Relaxed structures from a DFT study of these cases:
- a Si dangling bond (backed by two Si and one O) near the interface of HfO2/SiO2 on Si(001)
- a Si dangling bond (backed by two Si and one O) with added CH3 near the interface of HfO2/SiO2 on Si(001)

They can include metastable forms and reference structures, such as a clean host or a free molecule. Learned potentials proposed many of the starting structures, and made any amorphous part.

A periodic cell (CH6Hf33O130Si122), relaxed in r2SCAN:
292
Lattice="10.8885 0 0 0 10.8885 0 1.0762 -0.3654 37.9438" pbc="T T T"
O 2.866 2.726 0.131
O 8.33 8.108 0.186
Si 4.044 3.853 0.277
Si 9.472 9.266 0.254
Si 1.602 1.731 0.407
Si 2.014 7.045 0.365
Si 4.114 9.383 0.404
Si 7.21 6.969 0.486
Si 7.521 1.796 0.557
Si 9.193 3.575 0.592
Si 0.254 8.145 1.531
Si 2.837 0.047 1.6
Si 5.686 2.778 1.642
Si 8.495 0.017 1.703
Si 3.04 5.46 1.71
Si 5.644 8.193 1.732
Si 0.112 2.762 1.843
Si 8.319 5.381 1.784
Si 4.283 1.373 2.963
Si 9.796 6.79 2.985
Si 1.542 9.527 2.988
Si 7.046 9.569 3.035
Si 6.94 4.099 3.149
Si 1.573 4.153 3.059
Si 4.355 6.8 3.118
Si 9.796 1.291 3.183
Si 5.641 0.022 4.372
Si 2.94 2.733 4.364
Si 8.362 2.701 4.431
Si 0.226 5.483 4.428
Si 2.925 8.184 4.377
Si 8.415 8.161 4.357
Si 5.657 5.463 4.524
Si 0.269 10.832 4.483
Si 1.62 1.366 5.779
Si 6.993 1.356 5.772
Si 4.263 4.075 5.791
Si 9.748 4.085 5.767
Si 1.581 6.836 5.77
Si 7.071 6.832 5.796
Si 4.299 9.538 5.754
Si 9.747 9.491 5.785
Si 8.373 -0.011 7.105
Si 0.228 2.721 7.125
Si 5.648 2.723 7.127
Si 2.921 5.464 7.126
Si 0.217 8.148 7.15
Si 5.675 8.186 7.131
Si 2.965 0.012 7.152
Si 8.407 5.444 7.154
Si 4.328 1.375 8.517
Si 9.73 1.351 8.467
Si 1.576 4.107 8.489
Si 7.012 4.075 8.486
Si 4.305 6.802 8.483
Si 9.758 6.801 8.532
Si 1.584 9.512 8.484
Si 7.041 9.541 8.502
Si 11.07 -0.043 9.812
Si 8.358 2.698 9.841
Si 2.972 2.778 9.837
Si 5.662 5.44 9.849
Si 5.704 0.02 9.866
Si 11.111 5.435 9.882
Si 2.962 8.17 9.853
Si 8.383 8.171 9.877
Si 1.579 1.35 11.051
Si 9.693 4.071 11.187
Si 1.598 6.81 11.22
Si 7 6.806 11.215
Si 4.365 9.527 11.196
Si 7.04 1.354 11.284
Si 4.339 4.106 11.272
Si 9.727 9.527 11.27
Si 2.977 0.072 12.406
Si 11.068 2.616 12.397
Si 8.344 5.448 12.569
Si 2.983 5.508 12.609
Si 5.697 8.176 12.627
Si 11.118 8.155 12.591
Si 8.346 -0.043 12.694
Si 5.7 2.73 12.662
Si 1.531 3.997 13.657
Si 1.679 9.596 13.761
Si 4.294 1.315 13.925
Si 9.796 1.325 13.929
Si 9.731 6.785 13.936
Si 7.036 4.12 14.047
Si 4.268 6.936 14.055
Si 7.023 9.475 14.15
Si 10.986 5.16 15.042
Si 2.626 2.505 15.06
Si 0.558 0.176 15.168
Si 8.769 2.979 15.21
Si 5.134 10.423 15.239
Si 5.856 5.769 15.317
Si 3.316 8.82 15.25
H 1.609 6.889 15.373
Si 8.25 7.836 15.465
O 1.579 1.374 15.61
O 9.909 4.074 15.714
O 7.062 6.765 15.789
C 1.384 6.06 16.05
H 2.304 5.49 16.159
O 3.05 3.302 16.416
O 8.201 2.196 16.53
H 5.416 -0.025 16.636
O 11.189 10.261 16.581
O 5.097 5.412 16.719
O 2.55 8.776 16.739
H 1.119 6.486 17.005
O 8.917 8.106 16.953
Si 1.283 9.402 17.566
O 6.465 3.556 17.876
Si 7.85 2.727 18.018
Si 2.58 3.373 17.965
O 10.019 5.925 18.014
O 1.053 3.964 18.094
Si 5.302 4.653 18.122
Si 9.781 7.522 18.206
O 11.228 8.257 18.227
O 9.205 3.487 18.528
O 2.683 1.897 18.589
O 3.812 4.219 18.633
Si 10.489 4.5 18.662
O 1.909 10.283 18.765
O 7.425 1.522 18.982
O 5.938 5.574 19.296
Si 2.054 0.791 19.568
O 8.999 7.771 19.634
O 0.566 1.348 19.931
O 6.663 10.091 19.997
O 10.723 4.757 20.231
Si 7.526 0.567 20.268
O 9.127 0.292 20.439
Si 6.376 5.206 20.814
O 2.927 0.608 20.908
Si 10.377 1.071 21.077
O 7.821 4.554 21.094
Si 9.19 8.018 21.231
Hf 5.988 8.824 21.326
O 5.272 4.176 21.448
O 6.371 6.684 21.509
O 10.359 8.981 21.592
O 7.076 1.227 21.665
O 3.243 5.78 21.673
Hf 9.711 4.492 21.84
O 10.01 2.446 21.929
O 4.135 8.255 21.891
O 9.315 6.606 22.082
O 7.849 8.593 22.062
O 2.84 3.166 22.189
Si 3.878 4.389 22.207
O 1.537 7.718 22.162
O 11.024 0.306 22.354
Si 3.001 7.208 22.379
O 5.38 10.302 22.589
Hf 3.141 1.058 22.819
Hf 0.68 9.257 23.136
O 11.285 4.841 23.156
Hf 7.574 6.658 23.335
O 2.571 9.976 23.305
Hf 6.569 0.871 23.552
O 4.899 1.987 23.601
O 1.575 1.835 23.751
O 6.461 5.032 23.825
O 3.83 4.628 23.863
Hf 10.421 1.561 23.979
O 8.396 2.002 24.024
O 8.851 4.887 23.957
O 5.871 7.639 24.041
O 3.336 7.231 24.055
Hf 4.427 9.214 24.134
Hf 1.836 3.851 24.185
Hf 10.42 6.053 24.744
O 11.451 7.849 24.67
O 10.624 10.618 24.745
O 8.719 7.47 24.794
O 6.21 10.166 24.903
Hf 7.494 3.629 25.02
Hf 5.033 5.948 24.992
O 3.707 0.362 25.064
O 10.987 3.101 25.271
O 1.371 5.502 25.479
O 6.571 1.69 25.564
Hf 4.536 2.222 25.74
O 2.708 3.031 25.909
O 5.58 4.035 25.936
Hf 2.148 7.337 26.017
O 3.708 8.794 26.038
O 6.691 6.291 26.331
O 3.752 6.044 26.515
O 8.592 9.786 26.531
O 9.778 6.012 26.617
Hf 6.807 -0.229 26.768
Hf 8.288 7.604 26.791
Hf 10.511 10.436 26.798
O 1.445 0.793 26.854
O 7.988 3.775 26.913
O 1.271 9.137 26.876
Hf 3.009 10.492 26.912
O 9.914 1.469 27.036
Hf 0.929 2.732 27.166
O 4.683 0.901 27.362
O 6.485 8.829 27.564
Hf 6.5 4.93 27.898
O 9.964 7.962 28.027
O 1.938 6.922 28.078
O 7.259 1.146 28.202
O 10.38 3.929 28.21
O 2.231 3.808 28.326
Hf 8.867 2.51 28.384
O 4.897 3.675 28.452
Hf 3.368 5.488 28.498
O 8.012 6.188 28.556
Hf 9.944 5.87 28.758
O 5.215 6.4 28.854
O 2.761 9.738 28.872
O 10.61 10.35 28.881
Hf 0.825 8.527 28.983
Hf 5.59 1.892 29.212
O 0.917 1.882 29.351
O 7.29 3.485 29.409
Hf 5.757 8.34 29.395
O 5.402 10.497 29.666
O 3.72 1.52 29.902
O 11.061 6.95 30.118
Hf 2.349 2.983 30.206
O 9.271 1.896 30.278
O 2.901 5.125 30.385
O 7.372 8.213 30.374
Hf 3.598 10.375 30.526
Hf 10.892 0.505 30.59
O 9.528 4.68 30.745
O 4.394 8.482 30.892
O 0.912 9.375 30.89
O 5.843 2.514 31.242
Hf 7.92 3.257 31.4
O 1.935 0.87 31.608
O 1.047 3.702 31.656
Si 7.702 8.415 31.942
Si 10.568 4.517 31.962
O 3.494 3.392 32.075
O 7.063 4.94 32.077
Hf 11.156 7.88 32.143
O 9.164 7.855 32.205
O 9.872 0.104 32.279
O 2.386 7.223 32.261
O 7.452 9.964 32.311
Si 4.822 2.608 32.517
Hf 2.506 5.196 32.463
O 7.799 1.718 32.631
O 11.227 5.827 32.627
O 3.199 9.847 32.701
O 6.492 7.602 32.762
Si 8.398 0.257 32.922
O 4.25 1.124 32.885
O 4.716 5.954 32.947
Si 2.735 0.485 32.996
Hf 4.046 7.963 32.962
O 9.751 3.602 33.065
Si 6.366 5.948 33.096
O 5.435 3.321 33.849
O 11.189 8.728 33.933
O 1.914 0.785 34.317
O 2.429 5.205 34.423
O 8.253 0.072 34.545
O 7.177 5.843 34.508
Si 9.973 3.445 34.727
O 3.405 7.625 34.818
O 11.499 2.89 35.067
O 9.249 7.472 35.24
O 3.478 2.546 35.327
O 8.778 2.517 35.255
O 9.63 4.92 35.28
Si 1.947 1.964 35.442
Si 5.106 2.802 35.376
Si 2.433 6.459 35.443
Si 10.746 8.144 35.362
O 6.19 1.573 35.522
Si 8.477 6.066 35.471
Si 7.803 1.247 35.558
O 11.813 6.985 35.731
O 5.437 3.81 36.616
O 10.802 9.228 36.601
O 1.858 1.272 36.905
O 2.863 5.888 36.904
O 7.858 5.996 36.972
O 8.154 0.782 37.056
H 5.84 9.589 37.138
H 10.756 3.635 37.208
O 4.11 7.88 37.872

A periodic cell (CH6Hf33O130Si122), relaxed in r2SCAN:
292
Lattice="10.8885 0 0 0 10.8885 0 1.0762 -0.3654 37.9438" pbc="T T T"
O 2.863 2.725 0.124
O 8.326 8.108 0.178
Si 9.468 9.265 0.246
Si 4.041 3.852 0.271
Si 1.599 1.73 0.4
Si 2.01 7.044 0.358
Si 4.111 9.382 0.397
Si 7.518 1.795 0.549
Si 7.207 6.968 0.478
Si 9.19 3.574 0.584
Si 0.25 8.143 1.523
Si 2.833 0.046 1.592
Si 5.682 2.776 1.635
Si 8.491 0.016 1.696
Si 3.036 5.459 1.702
Si 5.64 8.191 1.724
Si 0.108 2.76 1.835
Si 8.314 5.38 1.776
Si 4.279 1.371 2.955
Si 9.791 6.788 2.976
Si 1.538 9.525 2.98
Si 7.042 9.568 3.027
Si 6.935 4.098 3.141
Si 1.569 4.152 3.051
Si 4.351 6.799 3.11
Si 9.792 1.289 3.176
Si 8.411 8.159 4.348
Si 5.636 0.021 4.363
Si 2.935 2.731 4.356
Si 8.356 2.7 4.423
Si 0.22 5.482 4.418
Si 2.92 8.183 4.368
Si 5.653 5.461 4.516
Si 0.264 10.83 4.476
Si 4.294 9.537 5.745
Si 1.615 1.365 5.771
Si 6.987 1.355 5.763
Si 4.257 4.074 5.783
Si 9.742 4.085 5.757
Si 1.573 6.835 5.76
Si 7.066 6.83 5.787
Si 9.741 9.489 5.777
Si 2.96 0.01 7.144
Si 8.366 -0.013 7.095
Si 0.222 2.72 7.115
Si 5.642 2.721 7.119
Si 8.401 5.442 7.146
Si 2.912 5.462 7.115
Si 0.212 8.146 7.143
Si 5.669 8.184 7.121
Si 9.723 1.349 8.455
Si 4.322 1.373 8.511
Si 1.569 4.104 8.48
Si 7.005 4.073 8.477
Si 4.294 6.802 8.469
Si 9.752 6.799 8.524
Si 1.579 9.512 8.477
Si 7.034 9.539 8.493
Si 11.063 -0.041 9.802
Si 8.351 2.692 9.83
Si 2.962 2.774 9.829
Si 5.646 5.436 9.832
Si 2.957 8.17 9.845
Si 5.699 0.018 9.86
Si 11.105 5.433 9.875
Si 8.377 8.17 9.866
Si 1.57 1.349 11.049
Si 9.685 4.065 11.175
Si 1.595 6.809 11.21
Si 6.98 6.806 11.192
Si 4.357 9.53 11.192
Si 7.036 1.35 11.279
Si 4.329 4.101 11.261
Si 9.721 9.53 11.257
Si 2.966 0.071 12.407
Si 11.061 2.617 12.397
Si 8.315 5.439 12.535
Si 2.978 5.506 12.602
Si 5.696 8.179 12.617
Si 11.114 8.158 12.573
Si 8.345 -0.045 12.69
Si 5.688 2.725 12.651
Si 1.532 3.991 13.66
Si 1.671 9.59 13.764
Si 4.291 1.311 13.925
Si 9.795 1.322 13.931
Si 9.708 6.775 13.874
Si 7.021 4.115 14.033
Si 4.273 6.936 14.046
Si 7.028 9.468 14.146
Si 10.95 5.161 14.997
Si 2.628 2.51 15.061
Si 0.564 0.178 15.176
Si 8.752 2.977 15.198
Si 3.311 8.814 15.248
Si 5.134 10.415 15.233
Si 5.858 5.769 15.312
H 2.018 6.429 15.342
Si 8.267 7.82 15.452
O 1.585 1.377 15.614
O 9.876 4.09 15.693
O 7.074 6.757 15.782
C 1.195 6.212 16.029
H 0.722 7.158 16.256
O 3.032 3.34 16.404
O 8.197 2.199 16.526
H 5.416 -0.033 16.63
O 11.206 10.264 16.593
O 5.101 5.421 16.717
O 2.559 8.771 16.743
H 1.63 5.814 16.936
O 8.955 8.08 16.934
Si 1.302 9.406 17.579
O 6.471 3.565 17.873
Si 7.854 2.734 18.015
Si 2.593 3.37 17.962
O 10.068 5.924 18.012
O 1.061 3.937 18.117
Si 5.308 4.661 18.119
Si 9.808 7.516 18.207
O 11.237 8.282 18.262
O 9.211 3.493 18.521
O 2.713 1.889 18.572
O 3.82 4.221 18.631
Si 10.502 4.495 18.67
O 1.944 10.284 18.77
O 7.43 1.529 18.981
O 5.942 5.581 19.294
Si 2.082 0.797 19.565
O 9.006 7.756 19.628
O 0.592 1.352 19.926
O 6.679 10.093 19.99
O 10.726 4.755 20.239
Si 7.542 0.57 20.262
O 9.146 0.3 20.422
Si 6.38 5.208 20.811
O 2.954 0.62 20.906
Si 10.396 1.073 21.067
O 7.824 4.554 21.091
Si 9.196 8.012 21.224
Hf 5.997 8.827 21.318
O 5.276 4.177 21.444
O 6.375 6.684 21.508
O 10.361 8.98 21.587
O 7.096 1.223 21.663
O 3.25 5.782 21.668
Hf 9.711 4.489 21.843
O 10.022 2.444 21.922
O 4.143 8.258 21.887
O 9.321 6.604 22.081
O 7.855 8.59 22.054
O 2.843 3.169 22.188
Si 3.883 4.391 22.203
O 1.545 7.721 22.152
O 11.039 0.306 22.344
Si 3.009 7.21 22.373
O 5.393 10.302 22.583
Hf 3.149 1.062 22.82
Hf 0.687 9.258 23.127
O 11.289 4.842 23.155
Hf 7.579 6.661 23.332
O 2.579 9.977 23.299
Hf 6.577 0.872 23.548
O 4.907 1.989 23.596
O 1.581 1.837 23.749
O 6.466 5.034 23.821
O 3.835 4.631 23.859
Hf 10.428 1.562 23.97
O 8.402 2.006 24.019
O 8.856 4.888 23.955
O 3.342 7.233 24.049
O 5.877 7.64 24.04
Hf 4.435 9.216 24.127
Hf 1.841 3.853 24.182
Hf 10.425 6.055 24.74
O 11.457 7.85 24.662
O 10.627 10.619 24.737
O 8.724 7.473 24.791
O 6.215 10.168 24.899
Hf 7.498 3.631 25.017
Hf 5.038 5.949 24.987
O 3.713 0.366 25.058
O 10.991 3.1 25.266
O 1.375 5.504 25.475
O 6.578 1.691 25.56
Hf 4.542 2.224 25.736
O 2.714 3.032 25.905
O 5.585 4.036 25.931
Hf 2.153 7.34 26.011
O 3.713 8.796 26.031
O 6.696 6.291 26.327
O 3.756 6.046 26.509
O 8.596 9.787 26.527
O 9.782 6.013 26.613
Hf 6.812 -0.228 26.764
O 1.449 0.794 26.846
Hf 8.292 7.605 26.787
Hf 10.515 10.437 26.791
O 7.992 3.776 26.909
O 1.275 9.138 26.869
Hf 3.014 10.494 26.906
O 9.917 1.47 27.032
Hf 0.933 2.733 27.16
O 4.687 0.901 27.357
O 6.489 8.83 27.559
Hf 6.504 4.931 27.894
O 9.967 7.962 28.023
O 1.943 6.924 28.072
O 7.263 1.146 28.198
O 10.384 3.93 28.205
O 2.235 3.808 28.32
Hf 8.871 2.511 28.379
O 4.9 3.675 28.445
Hf 3.371 5.489 28.491
O 8.016 6.189 28.552
Hf 9.948 5.87 28.753
O 5.218 6.4 28.849
O 2.765 9.739 28.865
O 10.614 10.351 28.874
Hf 0.828 8.528 28.977
Hf 5.593 1.892 29.207
O 0.92 1.882 29.345
O 7.293 3.485 29.404
Hf 5.758 8.341 29.389
O 5.404 10.498 29.662
O 3.722 1.521 29.896
O 11.065 6.95 30.112
Hf 2.351 2.984 30.199
O 9.274 1.897 30.273
O 2.903 5.125 30.379
O 7.374 8.214 30.367
Hf 3.6 10.377 30.52
Hf 10.894 0.505 30.584
O 9.53 4.681 30.739
O 4.395 8.483 30.886
O 0.915 9.375 30.884
O 5.845 2.515 31.237
Hf 7.922 3.258 31.394
O 1.937 0.871 31.602
O 1.048 3.702 31.649
Si 7.703 8.415 31.936
Si 10.57 4.517 31.956
O 3.495 3.392 32.069
O 7.064 4.941 32.07
Hf 11.158 7.88 32.136
O 9.165 7.855 32.198
O 9.874 0.103 32.272
O 2.387 7.224 32.255
O 7.454 9.964 32.305
Si 4.823 2.609 32.51
Hf 2.507 5.197 32.456
O 7.801 1.718 32.624
O 11.228 5.827 32.621
O 3.2 9.848 32.695
O 6.494 7.602 32.755
Si 8.4 0.257 32.915
O 4.251 1.125 32.879
O 4.716 5.955 32.939
Si 2.737 0.485 32.989
Hf 4.047 7.964 32.956
O 9.751 3.602 33.058
Si 6.366 5.949 33.088
O 5.435 3.322 33.843
O 11.189 8.729 33.926
O 1.914 0.785 34.309
O 2.429 5.205 34.416
O 8.254 0.072 34.538
O 7.177 5.842 34.501
Si 9.973 3.445 34.72
O 3.405 7.624 34.812
O 11.499 2.89 35.059
O 8.777 2.517 35.249
O 9.248 7.472 35.233
O 3.478 2.545 35.32
O 9.63 4.92 35.273
Si 1.946 1.964 35.435
Si 5.105 2.802 35.37
Si 2.432 6.458 35.435
Si 10.746 8.143 35.355
O 6.189 1.573 35.515
Si 8.476 6.066 35.464
Si 7.803 1.247 35.55
O 11.813 6.985 35.723
O 5.435 3.809 36.61
O 10.8 9.228 36.595
O 1.855 1.272 36.898
O 2.86 5.886 36.897
O 8.152 0.781 37.048
O 7.856 5.995 36.964
H 5.837 9.585 37.129
H 10.753 3.632 37.2
O 4.106 7.879 37.864

A periodic cell (CH6Hf33O130Si122), relaxed in HSE06:
292
Lattice="10.8885 0 0 0 10.8885 0 1.0762 -0.3654 37.9438" pbc="T T T"
O 2.869 2.714 0.157
O 8.333 8.103 0.214
Si 4.043 3.84 0.291
Si 9.474 9.258 0.267
Si 1.607 1.719 0.421
Si 2.016 7.046 0.372
Si 4.115 9.382 0.423
Si 7.212 6.967 0.499
Si 7.518 1.79 0.577
Si 9.186 3.564 0.619
Si 0.255 8.139 1.542
Si 2.839 0.043 1.618
Si 8.494 0.008 1.712
Si 5.683 2.772 1.659
Si 3.037 5.454 1.712
Si 5.644 8.187 1.744
Si 8.316 5.376 1.798
Si 0.113 2.751 1.852
Si 4.282 1.368 2.975
Si 9.797 6.784 2.991
Si 1.541 9.521 2.997
Si 7.046 9.563 3.043
Si 1.572 4.148 3.061
Si 4.353 6.791 3.122
Si 9.795 1.281 3.188
Si 6.937 4.095 3.158
Si 5.641 0.016 4.375
Si 2.938 2.73 4.367
Si 8.362 2.695 4.429
Si 0.225 5.477 4.428
Si 2.925 8.178 4.377
Si 8.416 8.155 4.359
Si 5.654 5.457 4.529
Si 0.268 10.825 4.488
Si 1.619 1.362 5.777
Si 6.993 1.352 5.769
Si 4.26 4.07 5.791
Si 9.747 4.08 5.762
Si 1.58 6.83 5.766
Si 7.07 6.827 5.794
Si 4.298 9.532 5.752
Si 9.745 9.485 5.785
Si 2.965 0.007 7.144
Si 8.372 -0.015 7.098
Si 0.227 2.717 7.118
Si 5.648 2.718 7.12
Si 8.407 5.438 7.147
Si 2.919 5.46 7.12
Si 0.217 8.142 7.144
Si 5.674 8.182 7.124
Si 9.728 1.347 8.456
Si 4.327 1.37 8.508
Si 1.575 4.103 8.478
Si 7.011 4.07 8.474
Si 4.304 6.799 8.472
Si 9.757 6.796 8.522
Si 1.584 9.508 8.473
Si 7.04 9.537 8.491
Si 11.069 -0.047 9.794
Si 8.357 2.694 9.826
Si 2.971 2.775 9.822
Si 5.66 5.435 9.831
Si 2.962 8.168 9.839
Si 5.704 0.016 9.853
Si 11.111 5.431 9.868
Si 8.382 8.168 9.86
Si 1.578 1.346 11.03
Si 9.693 4.069 11.168
Si 1.599 6.808 11.201
Si 6.997 6.804 11.192
Si 4.366 9.524 11.18
Si 9.725 9.526 11.249
Si 7.039 1.35 11.268
Si 4.338 4.103 11.252
Si 2.977 0.072 12.382
Si 11.067 2.611 12.373
Si 8.342 5.449 12.54
Si 5.699 2.728 12.639
Si 2.985 5.508 12.585
Si 5.698 8.171 12.606
Si 11.117 8.154 12.564
Si 8.345 -0.046 12.672
Si 1.532 3.996 13.624
Si 1.678 9.593 13.731
Si 4.292 1.314 13.9
Si 9.794 1.323 13.904
Si 9.725 6.787 13.902
Si 7.036 4.122 14.015
Si 4.27 6.932 14.034
Si 7.024 9.469 14.123
Si 2.624 2.506 15.031
Si 10.98 5.161 14.997
Si 0.561 0.176 15.134
Si 8.767 2.983 15.178
Si 3.316 8.818 15.215
Si 5.134 10.418 15.201
Si 5.863 5.767 15.293
H 1.624 6.866 15.302
Si 8.252 7.835 15.442
O 1.576 1.375 15.564
O 9.904 4.08 15.666
O 7.065 6.767 15.757
C 1.374 6.062 16.001
H 2.28 5.478 16.14
O 3.034 3.299 16.392
O 8.199 2.209 16.501
H 5.417 -0.038 16.599
O 11.201 10.267 16.55
O 5.12 5.4 16.698
O 2.557 8.782 16.705
H 1.098 6.518 16.938
O 8.92 8.1 16.93
Si 1.294 9.41 17.532
Si 2.575 3.377 17.941
O 6.466 3.543 17.874
Si 7.859 2.728 17.994
O 10.035 5.938 18.006
O 1.056 3.98 18.081
Si 5.309 4.644 18.104
Si 9.791 7.532 18.185
O 11.236 8.268 18.191
O 9.207 3.502 18.49
O 2.665 1.906 18.572
O 3.816 4.214 18.599
Si 10.492 4.508 18.646
O 1.921 10.288 18.732
O 7.458 1.517 18.958
O 5.935 5.561 19.283
Si 2.048 0.792 19.545
O 9.024 7.79 19.617
O 11.443 1.323 19.914
O 6.658 10.1 19.977
O 10.708 4.744 20.217
Si 7.524 0.571 20.252
O 9.119 0.288 20.449
Si 6.366 5.206 20.805
O 2.919 0.622 20.885
Si 10.375 1.065 21.07
O 7.807 4.558 21.098
Si 9.19 8.015 21.218
Hf 5.984 8.823 21.299
O 5.259 4.188 21.443
O 6.358 6.684 21.493
O 7.061 1.234 21.64
O 10.347 8.973 21.619
O 3.235 5.793 21.677
Hf 9.702 4.492 21.83
O 10.014 2.442 21.916
O 4.139 8.261 21.887
O 7.84 8.58 22.033
O 9.304 6.6 22.059
O 2.836 3.183 22.19
Si 3.871 4.403 22.206
O 1.545 7.737 22.159
O 11.025 0.307 22.347
Si 3.004 7.222 22.379
O 5.405 10.286 22.582
Hf 3.124 1.069 22.797
Hf 0.686 9.266 23.138
O 11.266 4.837 23.155
Hf 7.566 6.66 23.319
O 2.582 9.989 23.293
Hf 6.567 0.877 23.531
O 4.883 1.97 23.583
O 1.568 1.85 23.733
O 6.459 5.039 23.83
O 3.828 4.637 23.859
O 8.843 4.894 23.946
Hf 10.422 1.573 23.964
O 8.392 2.011 24.013
O 5.871 7.636 24.043
O 3.338 7.244 24.051
Hf 4.434 9.222 24.129
Hf 1.831 3.861 24.184
Hf 10.412 6.061 24.735
O 11.449 7.857 24.667
O 10.629 10.639 24.743
O 8.713 7.462 24.782
O 6.209 10.183 24.899
Hf 7.487 3.637 25.021
Hf 5.034 5.949 24.997
O 3.701 0.364 25.072
O 10.991 3.097 25.268
O 6.563 1.704 25.536
O 1.364 5.514 25.462
Hf 4.528 2.218 25.719
O 2.703 3.035 25.898
O 5.575 4.037 25.936
Hf 2.146 7.344 26.015
O 3.7 8.803 26.03
O 6.687 6.295 26.336
O 3.744 6.054 26.513
O 8.6 9.79 26.525
O 9.774 6.021 26.61
Hf 6.817 -0.221 26.76
Hf 8.291 7.604 26.785
Hf 10.518 10.451 26.796
O 1.449 0.798 26.863
O 7.976 3.778 26.916
O 1.273 9.145 26.878
Hf 3.011 10.496 26.917
O 9.921 1.48 27.048
Hf 0.928 2.735 27.167
O 4.684 0.919 27.354
O 6.498 8.847 27.567
Hf 6.502 4.941 27.904
O 9.967 7.956 28.024
O 1.935 6.925 28.072
O 7.253 1.161 28.188
O 10.377 3.937 28.207
O 2.233 3.809 28.325
Hf 8.864 2.52 28.386
O 4.902 3.698 28.471
Hf 3.369 5.492 28.497
O 8.016 6.197 28.552
Hf 9.948 5.881 28.751
O 5.209 6.419 28.851
O 2.766 9.739 28.878
O 10.615 10.35 28.875
Hf 0.825 8.532 28.98
Hf 5.589 1.901 29.209
O 0.916 1.89 29.364
O 7.291 3.487 29.416
Hf 5.763 8.356 29.397
O 5.398 10.506 29.655
O 3.723 1.528 29.904
O 11.058 6.956 30.114
Hf 2.351 2.992 30.208
O 9.261 1.889 30.272
O 2.891 5.125 30.381
O 7.372 8.234 30.383
Hf 3.602 10.387 30.53
Hf 10.888 0.505 30.587
O 9.539 4.662 30.768
O 4.411 8.504 30.902
O 0.9 9.376 30.887
O 5.852 2.507 31.25
Hf 7.924 3.258 31.405
O 1.938 0.863 31.61
O 1.063 3.704 31.671
Si 7.713 8.425 31.948
Si 10.583 4.51 31.98
O 3.511 3.405 32.065
O 7.071 4.936 32.098
Hf 11.161 7.88 32.144
O 9.173 7.864 32.199
O 9.878 0.113 32.28
O 2.401 7.229 32.263
O 7.466 9.969 32.329
Si 4.826 2.61 32.518
Hf 2.518 5.204 32.464
O 7.818 1.724 32.639
O 11.244 5.829 32.619
O 3.207 9.854 32.703
O 6.512 7.605 32.767
Si 8.412 0.264 32.932
O 4.243 1.131 32.88
Si 2.735 0.487 32.998
O 4.735 5.97 32.956
Hf 4.058 7.971 32.967
O 9.784 3.603 33.095
Si 6.383 5.956 33.106
O 5.428 3.311 33.858
O 11.185 8.72 33.939
O 1.918 0.79 34.318
O 2.444 5.223 34.423
O 7.191 5.853 34.519
O 8.269 0.079 34.554
Si 9.993 3.443 34.753
O 3.421 7.637 34.822
O 11.515 2.888 35.103
O 3.489 2.527 35.345
O 8.801 2.509 35.272
O 9.631 4.912 35.307
O 9.264 7.462 35.258
Si 5.113 2.788 35.385
Si 2.451 6.472 35.444
Si 10.757 8.14 35.372
O 6.207 1.572 35.523
Si 1.958 1.951 35.459
Si 8.485 6.063 35.488
Si 7.818 1.248 35.569
O 11.834 6.995 35.736
O 5.438 3.787 36.632
O 10.805 9.216 36.617
O 1.876 1.251 36.916
O 2.877 5.902 36.905
O 7.861 6.001 36.984
O 8.154 0.791 37.07
H 10.737 3.617 37.23
H 5.839 9.588 37.157
O 4.107 7.887 37.897
